Tetragonal BeHgSnSe4 from first principles

BeHgSnSe4 was built from BeHgGeSe4 (I-4; itself a constructed crystal) by replacing Ge by Sn.

r2SCAN: meta-GGA DFT (VASP), gave the structure
HSE06: hybrid DFT (VASP), relaxed for itself
PBEsol: plane-wave DFT (VASP), relaxed for itself

Computing times, on virtual CPUs of a shared Intel Xeon server
Method | k-points | One run
r2SCAN (VASP) | 6×6×6 | not given
PBEsol (VASP) | 6×6×6 | not given
r2SCAN+D3(BJ) (GPAW) | 6×6×6 | 7.7 min on 2 CPUs
MN15-L (VASP) | 6×6×6 | not given
revM11 (VASP) | 3×3×3 | not given
HSE06 (VASP) | 3×3×3 | not given
One run is the wall time to compute the 7-atom cell from scratch, at fixed geometry with those k-points, plus any analysis of its bands, orbitals and charges, which differs between methods. Semilocal runs correct the energies, forces and stresses of HSE06 (VASP) for a coarse k-mesh, and a single run's time leaves them out.

Spin-orbit coupling is left out of the properties listed below, though the crystal holds Hg. The HSE06 k-mesh is coarse, which can put its gap about 0.05 eV off.

The crystal is tetragonal (I-4). Its primitive cell in extended XYZ format, in Å:
7
Lattice="-2.9322 2.9322 5.3349 2.9322 -2.9322 5.3349 2.9322 2.9322 -5.3349" pbc="T T T"
Be 2.932 0 2.667
Sn 0 0 5.335
Se 1.476 -1.347 3.739
Se 1.585 1.457 1.596
Se 1.457 4.279 -1.596
Se 1.347 1.476 6.931
Hg 0 0 0

Be has 4 Se at 2.25 Å; Sn has 4 Se at 2.56 Å; Hg has 4 Se at 2.68 Å.

Property | r2SCAN | HSE06 | PBEsol
Band gap (eV) | 1.04 | 1.55 | 0.59
Formation energy (eV/atom) | −0.493 | −0.504 | −0.398
Volume per atom (Å³) | 26.21 | 26.16 | 25.35
Bulk modulus (GPa) | 40 | n/a | 38
Harmonic-mean electron mass (m_e) | 0.132 | 0.146 | 0.089
Harmonic-mean hole mass (m_e) | 0.27 | 0.30 | 0.18

In r2SCAN the gap is direct; the valence edge is mainly Se p; the conduction edge is mainly Se p, Hg s and Se s. revM11 typically makes a semiconductor's gap 4.3 eV too wide. The hybrid revM11 in the program VASP disagrees on the band gap, giving 5.68 eV.

At 0 K, PBEsol finds no imaginary vibration at the zone centre.